Relaxed structures from a DFT study of an O vacancy holding one H in amorphous In-Ga-Zn oxide (In:Ga:Zn = 3:1:1)

They can include metastable forms and reference structures, such as a clean host or a free molecule. Learned potentials proposed many of the starting structures, and made any amorphous part.

A periodic cell (Ga14HIn42O97Zn14, charge +1), relaxed in r2SCAN:
168
Lattice="12.9138 0 0 0 12.9138 0 0 0 12.9138" pbc="T T T"
In 4.754 10.607 0.021
In 10.341 10.96 0.043
O 3.729 12.454 0.263
Ga 5.112 0.792 0.401
O 11.346 1.821 0.434
O 4.064 2.413 0.401
O 8.725 9.691 0.522
Ga 9.448 1.439 0.589
O 1.143 5.996 0.611
O 11.71 8.443 0.738
In 2.007 2.47 0.752
Zn 2.393 8.908 0.882
O 11.323 4.983 0.995
O 8.584 6.058 1.092
O 6.437 11.725 1.148
In 12.879 12.836 1.07
O 5.99 5.123 1.173
Ga 2.843 5.769 1.234
O 1.064 10.934 1.28
O 6.241 8.266 1.462
Ga 11.826 3.21 1.618
O 3.67 7.318 1.635
O 6.129 1.48 1.735
In 12.479 6.702 1.808
Ga 12.61 9.733 1.841
O 11.362 11.248 1.779
O 3.779 10.088 1.865
O 1.774 0.707 2.085
O 0.666 3.3 2.075
In 5.184 3.406 2.05
In 7.43 10.011 2.149
O 3.161 4.273 2.208
O 1.102 8.379 2.182
O 8.967 1.121 2.328
In 2.791 11.841 2.268
Ga 7.32 0.193 2.463
In 7.042 6.536 2.553
In 9.735 5.087 2.738
O 12.039 0.722 2.921
O 10.781 3.345 3.107
In 4.621 8.564 3.068
O 8.333 11.603 3.139
In 10.264 12.479 3.229
O 8.328 8.396 3.339
O 10.979 6.618 3.556
O 12.122 9.192 3.599
O 7.911 5.002 3.655
O 0.756 6.136 3.689
In 1.854 4.139 3.865
O 5.998 9.974 3.851
In 0.855 0.782 4.03
O 5.261 3.241 4.048
Ga 1.397 7.896 3.964
O 5.818 7.135 4.101
O 3.871 12.458 4.083
In 10.204 8.65 4.19
O 6.709 0.564 4.279
O 1.145 11.576 4.336
O 3.167 7.853 4.4
Zn 4.346 1.619 4.597
O 2.374 2.124 4.569
O 10.716 10.926 4.711
Zn 6.752 4.128 4.923
In 5.798 11.757 4.923
In 11.285 2.525 5.01
Ga 12.647 10.433 4.999
O 10.085 0.785 5.05
Zn 8.244 1.235 5.196
O 0.166 3.78 5.16
In 12.112 5.69 5.219
In 7.224 8.729 5.242
O 0.88 8.914 5.447
In 4.354 6.522 5.532
O 10.454 4.437 5.621
O 2.908 4.813 5.64
In 2.717 11.613 5.742
O 12.82 1.208 5.961
O 9.198 8.406 6.004
O 7.985 3.018 6.089
Zn 1.299 2.566 6.278
O 5.696 5.088 6.317
O 6.741 10.617 6.389
In 10.282 11.97 6.448
O 4.918 1.786 6.47
H 4.558 12.066 6.487
O 5.875 7.892 6.637
O 3.261 9.833 6.582
O 12.419 11.107 6.744
O 0.299 6.521 6.77
Ga 1.974 8.512 6.898
Ga 9.27 4.166 6.985
In 4.25 3.757 7.111
O 8.358 0.424 7.208
O 3.109 7.073 7.226
Zn 1.804 5.354 7.254
In 6.81 1.931 7.517
Zn 6.699 6.386 7.544
O 2.121 12.584 7.46
O 2.572 2.45 7.637
In 5.031 9.578 7.557
In 0.115 0.104 7.947
O 8.211 5.287 7.923
Zn 9.5 8.819 7.922
O 10.909 0.201 8.043
O 10.383 2.979 7.994
O 9.484 10.76 7.967
In 3.82 0.697 8.074
Zn 12.425 9.884 8.272
In 7.436 11.651 8.252
O 1.121 8.804 8.499
O 5.825 0.323 8.65
O 10.9 5.598 8.65
Ga 9.592 1.376 8.655
O 5.64 3.24 8.691
O 3.203 4.828 8.671
O 0.482 4.46 8.788
In 12.656 6.824 8.784
O 11.271 8.439 8.932
Ga 3.778 6.645 9.011
Ga 11.638 3.94 9.056
O 8.131 7.962 9.057
O 6.183 10.269 9.056
O 5.634 6.363 9.273
O 4.223 8.564 9.338
O 8.022 2.143 9.385
O 0.317 1.641 9.454
O 12.487 11.474 9.468
In 1.96 3.023 9.556
In 9.191 6.285 9.599
Zn 6.496 4.662 9.737
In 10.353 11.709 9.802
O 3.547 1.442 10.134
O 2.266 6.982 10.083
In 6.357 8.498 10.131
O 8.324 12.014 10.109
In 5.879 1.768 10.283
O 10.286 1.047 10.435
In 2.435 9.129 10.352
O 8.27 4.765 10.72
Zn 9.204 2.91 10.841
O 2.224 11.339 10.783
O 11.228 3.61 10.865
O 12.54 6.415 10.962
O 10.444 10.06 11.142
Ga 0.416 11.155 11.106
In 12.138 1.505 11.263
Zn 2.689 0.194 11.403
O 5.895 3.619 11.419
In 11.632 8.35 11.37
O 0.565 9.334 11.412
In 1.545 5.735 11.491
O 9.994 6.944 11.537
O 2.087 3.699 11.576
O 6.047 0.429 11.799
O 6.787 7.12 11.772
O 6.312 9.989 11.779
Zn 4.082 3.88 11.865
Zn 11.149 5.28 11.945
In 7.44 11.764 11.936
O 12.121 12.18 12.091
O 3.586 8.908 12.246
O 1.093 1.108 12.353
O 3.662 5.71 12.421
O 8.689 2.901 12.739
In 7.45 4.614 12.652
In 8.532 7.788 12.774
In 5.018 7.29 12.867
O 9.119 12.64 12.87

A periodic cell (Ga14HIn42O97Zn14, charge +1), relaxed in HSE06:
168
Lattice="12.9138 0 0 0 12.9138 0 0 0 12.9138" pbc="T T T"
In 10.316 10.941 0.046
In 4.788 10.624 0.054
O 3.743 12.454 0.271
Ga 5.103 0.807 0.404
O 11.345 1.83 0.424
O 4.037 2.417 0.434
O 8.758 9.619 0.533
Ga 9.463 1.416 0.577
O 1.163 6.001 0.61
In 1.988 2.437 0.748
O 11.746 8.414 0.742
Zn 2.397 8.951 0.912
O 11.338 4.992 0.994
O 8.57 6.029 1.083
O 6.464 11.714 1.147
In 12.887 12.798 1.069
O 6.021 5.059 1.204
Ga 2.858 5.78 1.248
O 1.075 10.912 1.312
O 6.246 8.248 1.46
Ga 11.831 3.217 1.603
O 3.666 7.346 1.625
O 6.12 1.465 1.742
In 12.505 6.692 1.812
O 11.362 11.224 1.759
Ga 12.605 9.714 1.855
O 3.803 10.105 1.884
O 0.675 3.302 2.046
O 1.761 0.684 2.083
In 5.165 3.386 2.074
In 7.457 9.987 2.133
O 1.103 8.374 2.207
O 8.977 1.091 2.305
O 3.178 4.314 2.256
In 2.803 11.845 2.272
Ga 7.331 0.169 2.451
In 7.034 6.514 2.546
In 9.741 5.092 2.729
O 12.045 0.688 2.902
O 10.788 3.353 3.094
In 4.638 8.558 3.062
O 8.368 11.576 3.094
In 10.272 12.464 3.226
O 8.334 8.384 3.345
O 10.985 6.598 3.563
O 12.105 9.188 3.614
O 7.936 5.023 3.668
O 0.759 6.133 3.695
O 6.016 9.963 3.835
In 1.856 4.136 3.868
In 0.842 0.764 4.026
Ga 1.411 7.885 3.977
O 5.281 3.206 4.053
O 5.808 7.116 4.081
O 3.866 12.45 4.084
In 10.203 8.627 4.19
O 6.744 0.511 4.269
O 3.183 7.863 4.397
O 1.151 11.578 4.363
Zn 4.325 1.622 4.625
O 2.355 2.111 4.552
O 10.743 10.945 4.715
Zn 6.756 4.128 4.918
In 5.788 11.74 4.899
O 10.086 0.784 5.04
In 11.283 2.517 4.99
Ga 12.655 10.426 5.006
O 0.164 3.767 5.125
Zn 8.242 1.222 5.22
In 12.111 5.66 5.204
In 7.23 8.737 5.229
In 4.349 6.524 5.522
O 0.888 8.9 5.456
O 10.473 4.402 5.647
O 2.902 4.817 5.639
In 2.722 11.63 5.753
O 12.811 1.207 5.944
O 9.194 8.427 5.99
O 7.971 3.016 6.103
Zn 1.3 2.55 6.261
O 5.673 5.088 6.304
O 6.727 10.621 6.37
In 10.319 11.972 6.443
O 4.904 1.812 6.492
H 4.561 12.085 6.468
O 5.885 7.897 6.61
O 3.26 9.863 6.606
O 0.252 6.484 6.775
O 12.433 11.101 6.75
Ga 1.989 8.537 6.911
Ga 9.263 4.157 6.994
In 4.238 3.779 7.13
O 8.342 0.448 7.221
O 3.114 7.091 7.219
Zn 1.8 5.379 7.251
O 2.119 12.626 7.445
In 6.798 1.948 7.534
Zn 6.676 6.369 7.53
In 5.044 9.571 7.537
O 2.559 2.479 7.643
O 8.219 5.309 7.906
Zn 9.49 8.833 7.919
O 9.481 10.783 7.945
In 0.112 0.106 7.952
O 10.911 0.213 8.025
O 10.352 2.986 8.033
In 3.808 0.728 8.076
In 7.435 11.666 8.226
Zn 12.45 9.879 8.282
O 1.126 8.767 8.511
O 5.808 0.344 8.647
Ga 9.579 1.365 8.659
O 5.633 3.256 8.698
O 3.183 4.857 8.663
O 10.864 5.598 8.692
O 0.451 4.446 8.792
In 12.589 6.824 8.759
O 11.263 8.451 8.909
Ga 3.787 6.668 9.009
O 6.195 10.282 9.016
Ga 11.613 3.946 9.073
O 8.141 7.986 9.089
O 5.632 6.371 9.254
O 4.238 8.595 9.325
O 8.011 2.138 9.401
O 0.328 1.614 9.474
O 12.473 11.483 9.461
In 1.929 3.034 9.552
In 9.15 6.286 9.61
Zn 6.456 4.679 9.778
In 10.346 11.7 9.787
O 3.539 1.45 10.127
In 6.365 8.552 10.127
O 8.326 12.009 10.08
O 2.366 7.01 10.17
In 5.856 1.777 10.275
O 10.297 1.02 10.422
In 2.454 9.141 10.367
Zn 9.195 2.92 10.831
O 8.235 4.788 10.753
O 2.202 11.335 10.765
O 11.211 3.602 10.874
O 12.562 6.429 10.939
O 10.489 10.074 11.146
Ga 0.397 11.146 11.093
In 12.131 1.48 11.263
Zn 2.678 0.185 11.382
O 5.877 3.603 11.431
In 11.642 8.346 11.386
O 0.563 9.333 11.393
In 1.557 5.752 11.496
O 10.003 6.948 11.531
O 2.086 3.721 11.554
O 6.038 0.463 11.802
O 6.749 7.193 11.757
O 6.311 10.057 11.758
Zn 4.068 3.883 11.891
Zn 11.161 5.289 11.934
In 7.428 11.817 11.896
O 12.135 12.179 12.101
O 1.091 1.103 12.349
O 3.602 8.956 12.263
O 3.69 5.71 12.456
O 8.682 2.864 12.726
In 7.442 4.543 12.681
In 8.517 7.742 12.76
O 9.119 12.623 12.841
In 4.992 7.335 12.851

A periodic cell (Ga14HIn42O97Zn14, net moment 1 μB), relaxed in r2SCAN:
168
Lattice="12.9138 0 0 0 12.9138 0 0 0 12.9138" pbc="T T T"
In 10.296 11.01 0.012
In 4.729 10.658 0.059
O 3.73 12.505 0.186
Ga 5.066 0.868 0.314
O 11.213 1.844 0.388
O 4.047 2.482 0.383
O 8.644 9.739 0.435
Ga 9.34 1.479 0.531
In 1.985 2.502 0.74
O 1.135 5.915 0.672
O 11.661 8.372 0.756
Zn 2.361 9.017 1.029
In 0.062 12.735 1.007
O 11.302 4.843 1.094
O 8.536 6.078 1.11
O 6.437 11.665 1.113
O 5.948 5.124 1.167
Ga 2.855 5.805 1.29
O 1.095 10.825 1.269
O 6.235 8.321 1.485
O 6.084 1.467 1.686
O 3.603 7.396 1.676
O 11.379 11.288 1.72
Ga 11.793 2.914 1.829
In 12.461 6.626 1.808
Ga 12.542 9.692 1.81
O 1.828 0.661 2.037
O 3.827 10.158 1.969
In 5.179 3.416 2.101
O 0.658 3.18 2.177
O 3.147 4.275 2.225
O 1.018 8.344 2.23
In 7.453 9.992 2.189
O 8.87 1.187 2.29
Ga 7.263 0.134 2.371
In 2.737 11.792 2.516
In 7.031 6.526 2.59
O 12.025 0.845 2.71
In 9.742 4.995 2.702
O 8.417 11.622 2.997
In 4.658 8.579 3.146
In 10.288 12.575 3.208
O 10.762 3.287 3.287
O 8.273 8.374 3.416
O 11.006 6.543 3.519
O 11.95 9.279 3.545
O 7.919 4.95 3.616
O 0.806 6.105 3.705
In 0.797 0.948 3.907
In 1.893 4.167 3.925
O 5.507 6.818 3.87
Ga 1.433 7.87 3.974
O 6.066 9.981 3.996
O 5.311 3.178 4.09
O 1.06 11.649 4.087
O 6.652 0.513 4.169
In 10.199 8.445 4.163
O 3.778 12.394 4.372
O 3.156 8.033 4.505
Zn 4.354 1.564 4.65
O 2.391 2.141 4.561
Zn 8.145 1.594 4.737
O 10.806 11.165 4.775
Ga 12.57 10.498 4.904
O 9.91 0.883 4.988
Zn 6.738 4.247 4.976
In 5.866 11.757 5.08
O 0.174 3.778 5.231
In 12.158 5.68 5.211
In 11.162 2.575 5.312
O 0.725 8.855 5.379
In 7.399 8.98 5.458
In 4.395 6.679 5.634
O 10.439 4.579 5.681
O 2.941 4.879 5.672
In 2.28 11.575 5.829
O 12.807 1.231 5.877
O 7.998 3.059 6.011
O 9.337 8.295 6.033
O 7.737 11.011 6.187
Zn 1.338 2.531 6.274
O 5.705 5.155 6.373
In 9.748 11.96 6.353
O 4.929 1.773 6.521
O 5.984 7.932 6.465
O 0.143 11.161 6.595
O 2.991 9.896 6.74
H 5.055 11.771 6.682
O 0.287 6.512 6.789
Ga 1.746 8.485 6.92
In 4.283 3.819 7.116
Ga 9.542 4.41 7.257
Zn 1.831 5.375 7.266
O 3.021 7.148 7.28
O 8.346 0.442 7.409
In 6.89 2.032 7.447
Zn 6.809 6.569 7.496
O 2.123 12.814 7.461
O 2.586 2.565 7.653
In 0.024 0.142 7.821
O 10.858 0.099 7.818
O 10.514 2.819 7.8
O 10.356 10.448 7.88
O 8.173 5.314 8.018
Zn 9.544 8.735 7.958
Zn 12.323 10.017 8.066
In 3.835 0.8 8.154
In 4.181 10.444 8.333
In 7.208 11.752 8.256
O 0.759 8.699 8.483
O 6.171 10.045 8.5
Ga 9.636 1.321 8.606
O 10.819 5.243 8.571
O 5.854 0.431 8.737
O 5.715 3.298 8.667
O 3.248 4.88 8.72
In 12.587 6.675 8.816
O 0.52 4.575 8.864
Ga 3.722 6.725 9.018
O 8.091 7.954 8.997
Ga 11.811 3.636 9.053
O 5.585 6.518 9.215
O 10.958 7.919 9.223
O 0.07 1.935 9.334
O 8.127 2.235 9.397
O 12.554 11.549 9.389
O 4.078 8.689 9.513
In 1.988 3.096 9.58
Zn 6.529 4.824 9.631
In 9.329 6.386 9.646
In 10.398 11.631 9.704
In 6.297 8.54 9.977
O 8.325 11.664 9.985
O 2.195 6.991 10.116
O 3.459 1.505 10.166
O 10.331 0.83 10.308
In 6.054 1.919 10.293
In 2.317 9.061 10.581
O 8.235 4.913 10.728
Zn 9.179 3.114 10.784
O 2.188 11.31 10.805
O 11.162 3.528 10.855
Ga 0.36 11.146 11.04
O 12.481 6.298 11.053
O 10.53 10.072 11.144
In 12.055 1.468 11.287
Zn 2.686 0.178 11.408
O 5.872 3.753 11.357
In 11.563 8.261 11.402
In 1.51 5.727 11.543
O 0.45 9.34 11.455
O 6.099 10.166 11.509
O 2.075 3.712 11.616
O 9.96 6.862 11.684
O 6.701 7.258 11.75
O 6.124 0.526 11.773
Zn 4.079 3.95 11.883
In 7.412 11.752 11.863
Zn 11.131 5.163 12.058
O 12.119 12.195 12.058
O 1.046 1.138 12.328
O 3.53 8.962 12.373
O 3.629 5.771 12.451
In 7.396 4.677 12.639
O 8.581 2.924 12.652
In 8.464 7.794 12.781
O 9.053 12.676 12.787
In 4.972 7.361 12.903

A periodic cell (Ga14HIn42O97Zn14, net moment 1 μB), relaxed in HSE06:
168
Lattice="12.9138 0 0 0 12.9138 0 0 0 12.9138" pbc="T T T"
In 10.274 10.981 0.014
In 4.762 10.684 0.094
O 3.76 12.513 0.122
Ga 5.064 0.885 0.303
O 11.212 1.848 0.371
O 4.027 2.485 0.404
Ga 9.351 1.447 0.505
O 8.692 9.658 0.474
In 1.974 2.454 0.714
O 1.159 5.931 0.664
O 11.697 8.342 0.759
In 0.064 12.698 1.007
O 11.319 4.858 1.08
O 8.522 6.049 1.104
Zn 2.367 9.044 1.075
O 6.467 11.648 1.112
O 5.982 5.054 1.199
Ga 2.872 5.815 1.298
O 1.09 10.802 1.313
O 6.237 8.306 1.497
O 6.064 1.447 1.694
O 3.599 7.42 1.674
O 11.37 11.256 1.701
Ga 11.799 2.974 1.758
In 12.494 6.623 1.808
Ga 12.525 9.671 1.834
O 1.831 0.618 2.027
O 3.843 10.186 1.996
O 0.666 3.16 2.123
In 5.159 3.389 2.12
O 8.874 1.14 2.246
In 7.482 9.969 2.184
O 3.164 4.307 2.258
O 1.013 8.34 2.267
Ga 7.267 0.111 2.363
In 7.019 6.504 2.59
In 2.708 11.764 2.583
O 12.032 0.794 2.694
In 9.741 4.999 2.687
O 8.434 11.598 2.985
In 4.672 8.575 3.146
O 10.768 3.288 3.229
In 10.289 12.563 3.201
O 8.279 8.355 3.424
O 11.024 6.509 3.518
O 7.954 4.995 3.65
O 11.917 9.283 3.574
O 0.821 6.097 3.706
O 5.477 6.79 3.841
In 0.785 0.949 3.882
In 1.92 4.166 3.931
Ga 1.449 7.856 3.997
O 6.083 9.968 3.994
O 5.323 3.15 4.092
O 1.068 11.652 4.118
O 6.659 0.467 4.159
In 10.198 8.38 4.157
O 3.77 12.378 4.4
O 2.382 2.127 4.534
O 3.174 8.048 4.51
Zn 4.343 1.561 4.678
Zn 8.115 1.552 4.787
O 10.847 11.228 4.789
Ga 12.573 10.499 4.918
O 9.899 0.892 4.963
Zn 6.737 4.244 4.974
In 5.864 11.731 5.071
In 11.165 2.555 5.232
O 0.185 3.745 5.16
In 12.173 5.629 5.189
O 0.741 8.851 5.388
In 7.424 8.988 5.45
In 4.407 6.687 5.627
O 10.471 4.519 5.699
O 2.946 4.889 5.671
O 12.789 1.231 5.849
In 2.275 11.599 5.858
O 7.959 3.041 6.013
O 9.351 8.306 6.022
O 7.751 11.009 6.184
Zn 1.343 2.499 6.253
In 9.746 11.958 6.35
O 5.692 5.159 6.372
O 6.021 7.916 6.422
O 4.907 1.802 6.549
O 0.155 11.153 6.608
H 5.09 11.815 6.678
O 0.247 6.445 6.781
O 2.986 9.944 6.787
Ga 1.766 8.526 6.932
In 4.275 3.846 7.139
Ga 9.577 4.41 7.282
Zn 1.84 5.402 7.263
O 3.026 7.176 7.275
O 8.329 0.459 7.395
O 2.087 12.9 7.42
In 6.871 2.051 7.463
Zn 6.806 6.557 7.493
O 2.568 2.615 7.653
O 10.841 0.104 7.797
In 12.908 0.14 7.805
O 10.496 2.828 7.87
O 10.351 10.452 7.879
O 8.202 5.329 8.009
Zn 9.541 8.736 7.958
Zn 12.32 10.01 8.069
In 3.815 0.829 8.156
In 7.19 11.775 8.228
In 4.173 10.5 8.378
O 0.719 8.647 8.452
O 6.156 10.076 8.495
Ga 9.624 1.314 8.609
O 10.814 5.247 8.6
O 5.842 0.457 8.738
O 5.715 3.324 8.68
O 3.238 4.918 8.715
In 12.546 6.665 8.788
O 0.505 4.579 8.903
Ga 3.721 6.759 9.017
O 8.087 7.967 9.015
Ga 11.807 3.63 9.082
O 5.58 6.552 9.208
O 10.939 7.908 9.229
O 0.058 1.934 9.349
O 8.117 2.227 9.41
O 12.532 11.556 9.377
O 4.075 8.739 9.523
In 1.961 3.1 9.579
In 9.309 6.394 9.648
Zn 6.492 4.857 9.674
In 10.384 11.619 9.696
O 8.315 11.672 9.946
In 6.296 8.58 9.965
O 3.418 1.511 10.143
O 2.267 7.024 10.187
O 10.338 0.8 10.294
In 6.073 1.939 10.283
In 2.348 9.079 10.642
Zn 9.171 3.14 10.772
O 8.208 4.937 10.755
O 2.162 11.297 10.775
O 11.15 3.523 10.87
O 12.499 6.316 11.044
Ga 0.336 11.135 11.018
O 10.549 10.079 11.144
In 12.045 1.441 11.283
Zn 2.683 0.157 11.38
O 5.863 3.747 11.368
In 11.566 8.258 11.395
O 0.446 9.336 11.427
In 1.517 5.736 11.54
O 6.1 10.214 11.509
O 2.08 3.731 11.604
O 9.963 6.867 11.675
O 6.669 7.33 11.743
O 6.146 0.577 11.775
In 7.398 11.8 11.808
Zn 4.074 3.96 11.909
Zn 11.147 5.18 12.035
O 12.129 12.184 12.065
O 1.037 1.121 12.315
O 3.55 9.008 12.411
O 3.662 5.781 12.481
O 8.581 2.891 12.637
In 7.394 4.611 12.665
O 9.056 12.648 12.744
In 8.449 7.751 12.768
In 4.958 7.404 12.9

A periodic cell (Ga14HIn42O97Zn14, charge -1), relaxed in r2SCAN:
168
Lattice="12.9138 0 0 0 12.9138 0 0 0 12.9138" pbc="T T T"
In 10.303 11.037 0.039
O 3.733 12.504 0.198
O 4.17 2.379 0.442
O 8.622 9.8 0.413
Ga 5.278 0.62 0.484
O 11.33 1.802 0.46
Ga 9.407 1.472 0.573
O 1.175 6.001 0.631
In 2.093 2.418 0.728
O 11.698 8.43 0.703
Zn 2.394 8.975 0.892
O 6.294 11.655 0.883
O 11.329 4.932 1.024
O 8.593 6.108 1.109
In 0.022 12.816 1.078
O 6.025 5.128 1.171
Ga 2.886 5.81 1.248
O 1.106 10.888 1.178
O 6.302 8.305 1.415
O 3.667 7.386 1.629
O 6.294 1.484 1.731
Ga 11.872 3.142 1.675
Ga 12.616 9.745 1.748
O 11.385 11.314 1.742
In 12.487 6.702 1.775
O 3.821 10.097 1.819
O 1.792 0.683 2.037
O 0.732 3.313 1.998
In 5.242 3.403 2.064
In 7.362 10.13 2.101
O 3.232 4.314 2.206
O 1.085 8.374 2.155
In 2.877 11.851 2.318
O 9.096 1.268 2.365
In 7.079 6.574 2.572
Ga 7.449 0.418 2.713
In 9.764 5.048 2.697
O 8.407 11.723 2.908
O 12.13 0.771 2.951
In 4.672 8.623 3.074
O 10.891 3.384 3.191
O 8.313 8.5 3.342
In 10.354 12.548 3.257
O 11.02 6.591 3.512
O 12.033 9.246 3.454
O 4.255 12.73 3.641
O 7.979 5.052 3.675
O 0.81 6.135 3.661
In 1.861 4.165 3.8
O 5.606 6.948 3.895
Ga 1.441 7.909 3.911
O 6.075 10.034 3.905
In 0.98 0.721 4.051
O 5.384 3.241 4.063
In 10.228 8.56 4.124
O 1.179 11.485 4.121
O 3.17 8.035 4.446
O 6.834 0.545 4.465
Zn 4.407 1.602 4.523
O 2.407 2.213 4.472
O 10.785 10.976 4.75
Ga 12.635 10.442 4.855
Zn 6.827 4.21 4.978
O 10.093 0.796 5.08
In 11.316 2.524 5.108
In 5.567 11.797 5.097
O 0.204 3.804 5.159
In 12.149 5.692 5.181
Zn 8.303 1.363 5.334
In 7.432 9.068 5.336
O 0.651 8.769 5.359
In 4.341 6.564 5.486
H 2.782 0.182 5.606
O 2.928 4.847 5.618
O 10.513 4.465 5.685
O 12.905 1.232 5.986
O 9.312 8.254 5.971
Zn 1.389 2.599 6.194
O 8.045 3.127 6.18
In 2.094 11.604 6.204
O 5.724 5.195 6.336
O 7.914 10.944 6.268
O 5.912 8.046 6.432
In 9.88 11.813 6.416
O 4.907 1.822 6.476
O 0.027 11.177 6.603
O 0.329 6.511 6.777
O 2.763 9.824 6.85
Ga 1.616 8.316 6.902
In 4.286 3.819 7.071
Ga 9.464 4.28 7.185
Zn 1.824 5.322 7.25
O 3.076 7.135 7.196
O 8.318 0.524 7.322
In 4.694 9.532 7.352
In 6.813 2.061 7.545
Zn 6.797 6.586 7.493
O 2.557 2.533 7.639
O 10.811 0.057 7.909
O 10.448 2.8 7.934
Zn 9.517 8.711 7.893
O 10.418 10.378 7.947
In 12.903 0.231 7.983
O 8.183 5.309 7.988
In 3.761 0.786 8.076
Zn 12.361 10.023 8.141
O 2.034 12.609 8.097
In 7.173 11.789 8.159
O 10.832 5.247 8.544
O 0.728 8.629 8.506
O 3.228 4.865 8.65
O 6.188 10.104 8.571
O 5.757 0.412 8.677
Ga 9.569 1.298 8.658
O 5.637 3.327 8.702
O 0.512 4.552 8.842
In 12.539 6.632 8.812
O 8.039 7.909 8.895
Ga 3.747 6.691 8.977
Ga 11.769 3.644 9.073
O 5.608 6.471 9.185
O 10.923 7.905 9.207
O 4.128 8.638 9.277
O 0.061 1.964 9.386
O 8.032 2.157 9.459
O 12.553 11.541 9.479
In 1.996 3.098 9.576
In 9.318 6.371 9.596
Zn 6.565 4.795 9.651
In 10.399 11.625 9.749
O 8.317 11.757 9.901
In 6.297 8.538 9.973
O 2.259 6.991 10.086
O 3.534 1.543 10.161
In 5.845 1.885 10.325
In 2.37 9.118 10.349
O 10.326 0.863 10.365
O 8.288 4.869 10.711
Zn 9.166 3.027 10.804
O 11.162 3.538 10.889
O 2.258 11.287 10.917
O 12.509 6.313 11.027
Ga 0.424 11.154 11.128
O 10.483 10.071 11.174
In 12.078 1.471 11.317
Zn 2.736 0.199 11.39
O 5.911 3.747 11.38
In 11.583 8.288 11.357
O 0.508 9.316 11.368
In 1.553 5.749 11.516
O 6.168 10.083 11.457
O 2.132 3.721 11.598
O 9.95 6.904 11.652
O 6.755 7.201 11.712
O 6.119 0.494 11.763
In 7.43 11.744 11.809
Zn 4.124 3.902 11.95
Zn 11.104 5.217 11.984
O 12.136 12.198 12.107
O 3.552 8.882 12.212
O 1.097 1.133 12.287
O 3.679 5.745 12.427
In 7.459 4.686 12.629
O 8.704 2.963 12.723
In 8.465 7.842 12.783
In 4.665 10.622 12.773
O 9.066 12.704 12.78
In 5.021 7.337 12.858
